Relaxed surfaces of CsCdAlTe3 (C2221)

Miller indices refer to the conventional cell with roughly a = 10.8 Å, b = 13.0 Å, c = 6.8 Å. A slab's termination, or an adsorbate's site, needn't be the most stable one. Unless it was free, the lattice is the bulk crystal's, which may come from another functional.

A (100) slab (4 Al, 4 Cd, 4 Cs and 12 Te atoms), relaxed in r2SCAN+rVV10:
24
Lattice="6.5877 0 0 0 12.719 0 0 0 27.6593" pbc="T T F"
Te 4.621 1.787 8.29
Te 1.966 10.932 8.29
Cd 0 0 8.783
Al 3.294 0 9.571
Te 1.619 1.504 11.123
Te 4.969 11.215 11.123
Cs 5.081 4.096 11.412
Cs 1.507 8.623 11.412
Al 0 0 12.671
Cd 3.294 0 12.992
Te 1.9 4.79 13.438
Te 4.687 7.929 13.438
Te 5.194 1.57 14.222
Te 1.394 11.149 14.222
Cd 0 6.36 14.668
Al 3.294 6.36 14.988
Cs 1.787 2.263 16.247
Cs 4.801 10.456 16.247
Te 4.912 4.856 16.536
Te 1.675 7.863 16.536
Al 0 6.36 18.089
Cd 3.294 6.36 18.876
Te 1.327 4.573 19.369
Te 5.26 8.146 19.369
